Relaxed structures from a DFT study of Rh(CH2CHCH2)2(CH2CHCH) adsorbed on Rh(111)

They can include metastable forms and reference structures, such as a clean host or a free molecule. Learned potentials proposed many of the starting structures, and made any amorphous part.

A slab (C9H14Rh101), relaxed in rev-vdW-DF2 with the first 50 atoms held:
124
Lattice="13.4753 0 0 -6.7377 11.67 0 0 0 25" pbc="T T F"
Rh 0 1.556 6
Rh 2.695 1.556 6
Rh 5.39 1.556 6
Rh 8.085 1.556 6
Rh 10.78 1.556 6
Rh -1.347 3.89 6
Rh 1.348 3.89 6
Rh 4.043 3.89 6
Rh 6.738 3.89 6
Rh 9.433 3.89 6
Rh -2.695 6.224 6
Rh 0 6.224 6
Rh 2.695 6.224 6
Rh 5.39 6.224 6
Rh 8.085 6.224 6
Rh -4.043 8.558 6
Rh -1.347 8.558 6
Rh 1.348 8.558 6
Rh 4.043 8.558 6
Rh 6.738 8.558 6
Rh -5.39 10.892 6
Rh -2.695 10.892 6
Rh 0 10.892 6
Rh 2.695 10.892 6
Rh 5.39 10.892 6
Rh 1.348 0.778 8.2
Rh 4.043 0.778 8.2
Rh 6.738 0.778 8.2
Rh 9.433 0.778 8.2
Rh 12.128 0.778 8.2
Rh 0 3.112 8.2
Rh 2.695 3.112 8.2
Rh 5.39 3.112 8.2
Rh 8.085 3.112 8.2
Rh 10.78 3.112 8.2
Rh -1.347 5.446 8.2
Rh 1.348 5.446 8.2
Rh 4.043 5.446 8.2
Rh 6.738 5.446 8.2
Rh 9.433 5.446 8.2
Rh -2.695 7.78 8.2
Rh 0 7.78 8.2
Rh 2.695 7.78 8.2
Rh 5.39 7.78 8.2
Rh 8.085 7.78 8.2
Rh -4.043 10.114 8.2
Rh -1.347 10.114 8.2
Rh 1.348 10.114 8.2
Rh 4.043 10.114 8.2
Rh 6.738 10.114 8.2
Rh -0.009 0.015 10.353
Rh -1.333 2.329 10.375
Rh 1.352 2.325 10.383
Rh 4.03 2.331 10.369
Rh 6.732 2.328 10.355
Rh 9.442 2.335 10.36
Rh -2.686 4.671 10.362
Rh 0.001 4.669 10.362
Rh 2.695 4.665 10.358
Rh 5.392 4.677 10.372
Rh 8.092 4.675 10.358
Rh -4.039 7.017 10.37
Rh -1.349 7.016 10.377
Rh 1.344 7.006 10.353
Rh 4.044 7.004 10.351
Rh 6.74 7.012 10.371
Rh -2.693 9.342 10.379
Rh -0.016 9.336 10.377
Rh 2.695 9.338 10.357
Rh 5.411 9.33 10.38
Rh 8.073 9.329 10.383
Rh -4.055 11.661 10.37
Rh -1.362 11.665 10.362
Rh 1.341 11.666 10.36
Rh 4.049 11.668 10.361
Rh 10.789 1.548 12.529
Rh 5.427 1.577 12.514
Rh 8.104 1.561 12.53
Rh -1.334 3.881 12.53
Rh 1.351 3.917 12.528
Rh 4.055 3.904 12.528
Rh 6.753 3.879 12.525
Rh 9.445 3.882 12.53
Rh -2.688 6.206 12.531
Rh 0.003 6.228 12.525
Rh 2.69 6.226 12.524
Rh 5.38 6.207 12.539
Rh 8.11 6.194 12.519
Rh -4.024 8.528 12.543
Rh 1.352 8.558 12.52
Rh 4.016 8.567 12.506
Rh -5.439 10.849 12.507
Rh 0.006 10.907 12.524
Rh 2.689 10.894 12.529
Rh 5.378 10.892 12.523
Rh 2.715 1.574 12.62
Rh -2.717 10.912 12.606
Rh 0.029 1.537 12.663
Rh -1.35 8.574 12.681
Rh 6.74 8.518 12.806
C 3.212 0.273 14.441
C 6.346 7.365 14.611
C 0.762 1.232 14.652
C 2.234 1.325 14.685
H 5.315 6.971 14.7
Rh -4.216 9.998 14.65
C -1.291 8.746 14.79
H 0.341 0.257 14.936
H 4.178 0.502 14.923
H 7.115 6.642 14.91
H -0.706 7.838 15.019
C 6.564 8.726 15.005
H -0.697 9.647 15.012
H 5.691 9.385 15.076
H 0.273 2.058 15.189
H 2.626 2.196 15.231
C -2.571 8.732 15.515
H -3.051 7.749 15.598
C 7.739 9.106 15.787
H 8.202 8.248 16.3
C -2.972 9.752 16.401
H 7.534 9.925 16.496
H -2.31 10.611 16.548
H -3.622 9.516 17.248

A slab (C9H14Rh101), relaxed in rev-vdW-DF2 with the first 50 atoms held:
124
Lattice="13.4753 0 0 -6.7377 11.67 0 0 0 25" pbc="T T F"
Rh 0 1.556 6
Rh 2.695 1.556 6
Rh 5.39 1.556 6
Rh 8.085 1.556 6
Rh 10.78 1.556 6
Rh -1.347 3.89 6
Rh 1.348 3.89 6
Rh 4.043 3.89 6
Rh 6.738 3.89 6
Rh 9.433 3.89 6
Rh -2.695 6.224 6
Rh 0 6.224 6
Rh 2.695 6.224 6
Rh 5.39 6.224 6
Rh 8.085 6.224 6
Rh -4.043 8.558 6
Rh -1.347 8.558 6
Rh 1.348 8.558 6
Rh 4.043 8.558 6
Rh 6.738 8.558 6
Rh -5.39 10.892 6
Rh -2.695 10.892 6
Rh 0 10.892 6
Rh 2.695 10.892 6
Rh 5.39 10.892 6
Rh 1.348 0.778 8.2
Rh 4.043 0.778 8.2
Rh 6.738 0.778 8.2
Rh 9.433 0.778 8.2
Rh 12.128 0.778 8.2
Rh 0 3.112 8.2
Rh 2.695 3.112 8.2
Rh 5.39 3.112 8.2
Rh 8.085 3.112 8.2
Rh 10.78 3.112 8.2
Rh -1.347 5.446 8.2
Rh 1.348 5.446 8.2
Rh 4.043 5.446 8.2
Rh 6.738 5.446 8.2
Rh 9.433 5.446 8.2
Rh -2.695 7.78 8.2
Rh 0 7.78 8.2
Rh 2.695 7.78 8.2
Rh 5.39 7.78 8.2
Rh 8.085 7.78 8.2
Rh -4.043 10.114 8.2
Rh -1.347 10.114 8.2
Rh 1.348 10.114 8.2
Rh 4.043 10.114 8.2
Rh 6.738 10.114 8.2
Rh 13.465 0.016 10.342
Rh -1.35 7.002 10.349
Rh 2.688 0.001 10.373
Rh 5.389 0.007 10.35
Rh -1.338 2.326 10.369
Rh 1.352 2.321 10.378
Rh 4.017 2.319 10.395
Rh 6.729 2.33 10.361
Rh 9.436 2.332 10.359
Rh -2.694 4.675 10.367
Rh 0.005 4.66 10.356
Rh 2.699 4.662 10.357
Rh 5.391 4.666 10.363
Rh 8.084 4.673 10.363
Rh -4.048 7.017 10.365
Rh 1.349 7.001 10.353
Rh 4.051 7.002 10.354
Rh 6.744 7.019 10.378
Rh -5.385 9.332 10.399
Rh -2.706 9.345 10.384
Rh -0.016 9.329 10.389
Rh 2.702 9.335 10.361
Rh 5.414 9.332 10.378
Rh 1.342 11.666 10.357
Rh 4.048 11.665 10.359
Rh 10.773 1.549 12.528
Rh 5.402 1.555 12.53
Rh 8.089 1.553 12.532
Rh -1.348 3.885 12.515
Rh 1.365 3.919 12.516
Rh 4.058 3.899 12.533
Rh 6.745 3.882 12.533
Rh 9.43 3.87 12.53
Rh -2.698 6.161 12.514
Rh 0.028 6.205 12.514
Rh 2.71 6.23 12.526
Rh 5.391 6.217 12.527
Rh 8.081 6.206 12.53
Rh 1.369 8.557 12.526
Rh 4.048 8.556 12.523
Rh -5.434 10.897 12.461
Rh 0.007 10.903 12.528
Rh 2.691 10.891 12.529
Rh 5.381 10.898 12.513
Rh 0.003 1.57 12.625
Rh -1.302 8.564 12.564
Rh -2.688 10.908 12.564
Rh -3.985 8.53 12.702
Rh 6.765 8.538 12.718
Rh 2.704 1.556 12.768
C -2.664 8.037 14.377
H -1.509 8.222 14.356
H -2.773 6.946 14.59
Rh -4.333 10.441 14.633
C 0.387 1.76 14.696
C 2.776 0.781 14.783
C 1.844 1.859 14.8
C 6.706 8.603 14.853
H 5.631 8.365 14.953
H 6.297 10.709 14.978
H -0.053 0.844 15.102
H -0.14 2.654 15.051
H 2.23 2.832 15.14
H 3.761 1.003 15.212
H 7.33 7.807 15.281
C 7.012 9.951 15.326
H -1.71 10.44 15.443
C -3.153 8.825 15.523
C -2.609 10.055 15.936
H -3.815 8.279 16.203
C -5.593 10.326 16.378
H -5.727 11.312 16.83
H -2.798 10.421 16.946
H -5.207 9.561 17.059

A slab (C9H14Rh101), relaxed in rev-vdW-DF2 with the first 50 atoms held:
124
Lattice="13.4753 0 0 -6.7377 11.67 0 0 0 25" pbc="T T F"
Rh 0 1.556 6
Rh 2.695 1.556 6
Rh 5.39 1.556 6
Rh 8.085 1.556 6
Rh 10.78 1.556 6
Rh -1.347 3.89 6
Rh 1.348 3.89 6
Rh 4.043 3.89 6
Rh 6.738 3.89 6
Rh 9.433 3.89 6
Rh -2.695 6.224 6
Rh 0 6.224 6
Rh 2.695 6.224 6
Rh 5.39 6.224 6
Rh 8.085 6.224 6
Rh -4.043 8.558 6
Rh -1.347 8.558 6
Rh 1.348 8.558 6
Rh 4.043 8.558 6
Rh 6.738 8.558 6
Rh -5.39 10.892 6
Rh -2.695 10.892 6
Rh 0 10.892 6
Rh 2.695 10.892 6
Rh 5.39 10.892 6
Rh 1.348 0.778 8.2
Rh 4.043 0.778 8.2
Rh 6.738 0.778 8.2
Rh 9.433 0.778 8.2
Rh 12.128 0.778 8.2
Rh 0 3.112 8.2
Rh 2.695 3.112 8.2
Rh 5.39 3.112 8.2
Rh 8.085 3.112 8.2
Rh 10.78 3.112 8.2
Rh -1.347 5.446 8.2
Rh 1.348 5.446 8.2
Rh 4.043 5.446 8.2
Rh 6.738 5.446 8.2
Rh 9.433 5.446 8.2
Rh -2.695 7.78 8.2
Rh 0 7.78 8.2
Rh 2.695 7.78 8.2
Rh 5.39 7.78 8.2
Rh 8.085 7.78 8.2
Rh -4.043 10.114 8.2
Rh -1.347 10.114 8.2
Rh 1.348 10.114 8.2
Rh 4.043 10.114 8.2
Rh 6.738 10.114 8.2
Rh 2.698 4.673 10.345
Rh -0.005 0.008 10.362
Rh 2.692 0.001 10.355
Rh 5.389 0 10.357
Rh 8.087 0.001 10.354
Rh 10.781 0.013 10.367
Rh 1.335 2.335 10.363
Rh 4.04 2.335 10.358
Rh 6.743 2.336 10.354
Rh 9.452 2.336 10.386
Rh 12.113 2.326 10.408
Rh -2.692 4.664 10.368
Rh -0.003 4.659 10.359
Rh 5.391 4.67 10.355
Rh 8.093 4.666 10.356
Rh -4.024 6.994 10.383
Rh -1.358 6.99 10.387
Rh 1.337 6.998 10.369
Rh 4.038 7.004 10.354
Rh 6.744 7.002 10.359
Rh -5.391 9.336 10.358
Rh -2.696 9.332 10.358
Rh -0.005 9.33 10.358
Rh 2.692 9.348 10.375
Rh 5.391 9.346 10.36
Rh 2.714 1.549 12.526
Rh 5.39 1.555 12.526
Rh 8.053 1.561 12.508
Rh 1.397 3.87 12.542
Rh 4.047 3.89 12.524
Rh 6.723 3.889 12.526
Rh 9.403 3.878 12.516
Rh 2.708 6.224 12.523
Rh 5.384 6.226 12.527
Rh 8.047 6.238 12.518
Rh 4.046 8.545 12.528
Rh -4.048 8.58 12.528
Rh -1.352 8.587 12.53
Rh 1.349 8.561 12.53
Rh 6.732 8.559 12.527
Rh -5.39 10.896 12.526
Rh -2.695 10.894 12.528
Rh -0.006 10.889 12.527
Rh 2.69 10.885 12.546
Rh 5.409 10.875 12.52
Rh 0.019 1.55 12.571
Rh -1.31 3.914 12.591
Rh 0.023 6.234 12.566
Rh -2.751 6.239 12.713
Rh 10.791 1.544 12.775
C -0.878 5.095 14.29
H 0.1 5.634 14.497
C 10.509 0.364 14.584
Rh -0.141 3.081 14.731
H 9.868 4.437 14.688
C 10.108 5.512 14.683
C -2.003 5.91 14.729
H 2.804 11.501 14.689
C 10.528 1.759 14.922
H 4.631 11.428 14.902
H 9.551 2.259 14.982
H 2.053 1.532 15.099
H 9.359 6.136 15.176
H -1.765 6.861 15.22
H 2.179 4.058 15.496
C 1.141 1.555 15.705
C 11.601 2.346 15.738
H 0.708 0.577 15.926
C 1.29 3.936 16.125
H 11.265 3.232 16.296
H 12.028 1.591 16.412
C 0.897 2.652 16.567
H 0.983 4.819 16.691
H 0.247 2.549 17.439

A slab (C9H14Rh101), relaxed in rev-vdW-DF2 with the first 50 atoms held:
124
Lattice="13.4753 0 0 -6.7377 11.67 0 0 0 25" pbc="T T F"
Rh 0 1.556 6
Rh 2.695 1.556 6
Rh 5.39 1.556 6
Rh 8.085 1.556 6
Rh 10.78 1.556 6
Rh -1.347 3.89 6
Rh 1.348 3.89 6
Rh 4.043 3.89 6
Rh 6.738 3.89 6
Rh 9.433 3.89 6
Rh -2.695 6.224 6
Rh 0 6.224 6
Rh 2.695 6.224 6
Rh 5.39 6.224 6
Rh 8.085 6.224 6
Rh -4.043 8.558 6
Rh -1.347 8.558 6
Rh 1.348 8.558 6
Rh 4.043 8.558 6
Rh 6.738 8.558 6
Rh -5.39 10.892 6
Rh -2.695 10.892 6
Rh 0 10.892 6
Rh 2.695 10.892 6
Rh 5.39 10.892 6
Rh 1.348 0.778 8.2
Rh 4.043 0.778 8.2
Rh 6.738 0.778 8.2
Rh 9.433 0.778 8.2
Rh 12.128 0.778 8.2
Rh 0 3.112 8.2
Rh 2.695 3.112 8.2
Rh 5.39 3.112 8.2
Rh 8.085 3.112 8.2
Rh 10.78 3.112 8.2
Rh -1.347 5.446 8.2
Rh 1.348 5.446 8.2
Rh 4.043 5.446 8.2
Rh 6.738 5.446 8.2
Rh 9.433 5.446 8.2
Rh -2.695 7.78 8.2
Rh 0 7.78 8.2
Rh 2.695 7.78 8.2
Rh 5.39 7.78 8.2
Rh 8.085 7.78 8.2
Rh -4.043 10.114 8.2
Rh -1.347 10.114 8.2
Rh 1.348 10.114 8.2
Rh 4.043 10.114 8.2
Rh 6.738 10.114 8.2
Rh 2.697 0.001 10.354
Rh 5.387 0.005 10.359
Rh 8.08 0.021 10.383
Rh 10.774 0.003 10.355
Rh 1.352 2.334 10.354
Rh 6.745 2.326 10.372
Rh 9.415 2.335 10.381
Rh 12.12 2.334 10.361
Rh 4.048 2.353 10.386
Rh 0.003 4.669 10.355
Rh 2.706 4.663 10.371
Rh 5.387 4.665 10.388
Rh 8.081 4.674 10.355
Rh 10.774 4.669 10.362
Rh -1.351 7.004 10.352
Rh 1.36 6.998 10.364
Rh 4.06 6.99 10.375
Rh 6.733 6.996 10.365
Rh 9.421 7.004 10.374
Rh -5.38 9.324 10.378
Rh -2.715 9.323 10.386
Rh -0.002 9.341 10.357
Rh 2.695 9.34 10.364
Rh 5.394 9.331 10.357
Rh 6.739 11.666 10.358
Rh 2.679 1.543 12.526
Rh 5.387 1.53 12.514
Rh -0.003 1.555 12.525
Rh 10.798 1.563 12.518
Rh -1.341 3.897 12.529
Rh 1.325 3.881 12.518
Rh 6.738 3.865 12.494
Rh 9.454 3.904 12.538
Rh -2.668 6.225 12.514
Rh 0 6.226 12.526
Rh 2.67 6.24 12.521
Rh 8.116 6.245 12.51
Rh -1.329 8.559 12.524
Rh 1.341 8.559 12.529
Rh 4.04 8.576 12.53
Rh 6.709 8.582 12.518
Rh -5.399 10.907 12.522
Rh -2.694 10.899 12.529
Rh -0.014 10.882 12.527
Rh 2.694 10.879 12.521
Rh 5.388 10.9 12.524
Rh 4.015 3.873 12.72
Rh 5.386 6.239 12.686
Rh -4.048 8.557 12.749
Rh 8.098 1.577 12.785
Rh 7.107 5.136 14.617
C 4.071 4.867 14.75
C 5.202 5.781 14.683
C 8.711 1.127 14.784
C 4.104 3.446 14.811
C -4.31 7.609 14.815
C -4.049 9.013 14.825
H 8.546 0.059 14.969
H 9.72 1.475 15.031
C 7.625 2.024 14.989
H 5.047 2.95 15.047
H 3.112 5.348 15.001
H -3.453 6.944 14.982
H 6.636 1.568 15.119
C 7.849 7.047 15.148
H 7.05 7.807 15.143
H -3.051 9.351 15.121
H -4.862 9.695 15.094
H 3.207 2.926 15.158
H 5.071 6.707 15.273
C 7.786 3.372 15.551
H 8.846 3.621 15.738
H 7.873 6.512 16.137
H 7.18 3.499 16.468

A slab (C9H14Rh101), relaxed in rev-vdW-DF2 with the first 50 atoms held:
124
Lattice="13.4753 0 0 -6.7377 11.67 0 0 0 25" pbc="T T F"
Rh 0 1.556 6
Rh 2.695 1.556 6
Rh 5.39 1.556 6
Rh 8.085 1.556 6
Rh 10.78 1.556 6
Rh -1.347 3.89 6
Rh 1.348 3.89 6
Rh 4.043 3.89 6
Rh 6.738 3.89 6
Rh 9.433 3.89 6
Rh -2.695 6.224 6
Rh 0 6.224 6
Rh 2.695 6.224 6
Rh 5.39 6.224 6
Rh 8.085 6.224 6
Rh -4.043 8.558 6
Rh -1.347 8.558 6
Rh 1.348 8.558 6
Rh 4.043 8.558 6
Rh 6.738 8.558 6
Rh -5.39 10.892 6
Rh -2.695 10.892 6
Rh 0 10.892 6
Rh 2.695 10.892 6
Rh 5.39 10.892 6
Rh 1.348 0.778 8.2
Rh 4.043 0.778 8.2
Rh 6.738 0.778 8.2
Rh 9.433 0.778 8.2
Rh 12.128 0.778 8.2
Rh 0 3.112 8.2
Rh 2.695 3.112 8.2
Rh 5.39 3.112 8.2
Rh 8.085 3.112 8.2
Rh 10.78 3.112 8.2
Rh -1.347 5.446 8.2
Rh 1.348 5.446 8.2
Rh 4.043 5.446 8.2
Rh 6.738 5.446 8.2
Rh 9.433 5.446 8.2
Rh -2.695 7.78 8.2
Rh 0 7.78 8.2
Rh 2.695 7.78 8.2
Rh 5.39 7.78 8.2
Rh 8.085 7.78 8.2
Rh -4.043 10.114 8.2
Rh -1.347 10.114 8.2
Rh 1.348 10.114 8.2
Rh 4.043 10.114 8.2
Rh 6.738 10.114 8.2
Rh 1.335 2.326 10.372
Rh 4.038 2.338 10.36
Rh 6.736 2.337 10.36
Rh 9.44 2.324 10.363
Rh 12.134 2.32 10.368
Rh -2.693 4.663 10.357
Rh 0.002 4.667 10.356
Rh 2.691 4.672 10.364
Rh 5.389 4.687 10.377
Rh 8.082 4.67 10.36
Rh -1.344 7.003 10.353
Rh 1.351 7.017 10.38
Rh 4.045 7.002 10.355
Rh 6.73 7.005 10.373
Rh 9.43 7.003 10.354
Rh -2.694 9.338 10.359
Rh 0.015 9.331 10.373
Rh 2.688 9.328 10.364
Rh 5.399 9.342 10.405
Rh 8.075 9.333 10.366
Rh 4.056 11.649 10.386
Rh -4.052 11.668 10.361
Rh -1.342 11.668 10.358
Rh 1.362 11.662 10.366
Rh 6.728 11.659 10.38
Rh 2.703 1.559 12.526
Rh 5.385 1.556 12.531
Rh 8.074 1.565 12.53
Rh 10.763 1.574 12.528
Rh -1.349 3.904 12.523
Rh 1.344 3.885 12.528
Rh 4.039 3.883 12.533
Rh 6.739 3.888 12.529
Rh 9.433 3.885 12.527
Rh -2.693 6.221 12.523
Rh -0.008 6.22 12.521
Rh 2.675 6.189 12.528
Rh 8.109 6.199 12.519
Rh 4.032 8.513 12.509
Rh -4.025 8.56 12.519
Rh -1.359 8.556 12.518
Rh -5.367 10.885 12.516
Rh -2.689 10.899 12.529
Rh -0.004 10.912 12.52
Rh 2.677 10.908 12.534
Rh -0.022 1.552 12.616
Rh 6.789 8.535 12.607
Rh 5.388 6.222 12.663
Rh 1.313 8.571 12.719
Rh 5.398 10.911 12.779
C 4.134 7.856 14.455
C 6.663 7.98 14.645
C -0.379 1.24 14.659
C 5.418 7.208 14.651
Rh 3.692 9.872 14.687
H 3.283 7.271 14.844
C 0.969 8.572 14.831
C 6.052 11.48 14.843
H -0.126 8.701 14.885
H 6.961 10.864 14.921
H 0.61 1.538 15.047
H 12.305 1.919 15.008
H 7.539 7.413 14.99
H 6.609 8.963 15.127
H 5.412 6.263 15.222
H 1.247 7.568 15.187
H 1.213 10.654 15.411
C 1.664 9.66 15.531
C 4.978 11.072 15.763
H 11.074 0.237 16.094
C 2.633 9.498 16.544
H 5.314 10.468 16.619
H 2.873 8.497 16.913
H 2.807 10.312 17.251
